Relaxed structures from a DFT study of the gas-phase reaction Al(CH3CH(CH3)O)(CH3)2 + SiH3OSiOSiH3 → Al(Si(CH3)(OSiH3)2)(CH3CH(CH3)O)(CH3); second reactant: a molecular model of a twofold Si, surface modeled: silica

They can include metastable forms and fragments. Learned potentials proposed many of the starting structures.

A free molecule (6 H, 2 O and 3 Si atoms, singlet), relaxed in ωB97X-D3(BJ):
11
pbc="F F F"
Si 0.242 -1.295 -1.365
H -0.832 -2.18 -0.853
H 0.851 -1.893 -2.578
H 1.288 -1.128 -0.322
O -0.391 0.173 -1.763
Si -0.623 1.743 -1.33
O -0.302 1.765 0.284
Si -0.099 0.897 1.669
H -0.754 1.623 2.783
H 1.348 0.738 1.953
H -0.726 -0.443 1.522

A free molecule (1 Al, 5 C, 19 H, 3 O and 3 Si atoms, singlet), relaxed in ωB97X-D3(BJ):
31
pbc="F F F"
Al 1.168 -0.386 -0.045
C 2.648 -1.222 -1.002
H 3.108 -2.023 -0.397
H 2.318 -1.682 -1.949
H 3.447 -0.5 -1.242
C -1.574 -1.52 -2.039
H -2.328 -0.764 -1.767
H -2.056 -2.289 -2.665
H -0.795 -1.026 -2.644
C -0.971 -2.131 -0.777
H -0.197 -2.865 -1.078
C -2.017 -2.852 0.067
H -2.482 -3.675 -0.498
H -1.556 -3.266 0.976
H -2.805 -2.146 0.374
O -0.374 -1.111 0.004
C 2.367 2.18 2.507
H 2.51 1.461 3.328
H 2.095 3.153 2.945
H 3.324 2.294 1.975
Si 1.029 1.606 1.354
O 0.826 2.809 0.198
Si 0.523 2.565 -1.382
H -0.877 2.878 -1.747
H 0.746 1.105 -1.702
H 1.466 3.335 -2.229
O -0.362 1.527 2.237
Si -1.929 1.197 1.874
H -2.297 -0.169 2.317
H -2.784 2.179 2.591
H -2.172 1.34 0.414

The reactants' complex (1 Al, 5 C, 19 H, 3 O and 3 Si atoms, singlet), relaxed in ωB97X-D3(BJ):
31
pbc="F F F"
Al -0.031 0.449 0.245
C -1.226 0.229 1.776
H -2.284 0.356 1.487
H -1.025 0.968 2.571
H -1.136 -0.774 2.227
C 0.221 2.163 -0.659
H -0.69 2.485 -1.192
H 0.478 2.971 0.047
H 1.029 2.115 -1.41
C -2.114 -2.239 -1.024
H -1.685 -2.999 -0.355
H -2.679 -1.518 -0.41
H -2.817 -2.735 -1.712
C -1.012 -1.528 -1.8
H -0.458 -2.271 -2.403
C -1.541 -0.44 -2.725
H -2.219 -0.867 -3.48
H -0.712 0.066 -3.241
H -2.104 0.315 -2.151
O -0.071 -0.964 -0.894
Si 1.648 -1.793 -0.591
H 0.938 -3.05 -0.23
H 1.941 -1.591 -2.037
H 3.04 -2.165 -0.117
O 1.639 -0.407 0.53
Si 2.828 0.086 1.606
O 1.991 1.38 2.172
Si 2.011 2.66 3.216
H 3.294 2.676 3.965
H 0.878 2.514 4.158
H 1.869 3.908 2.431
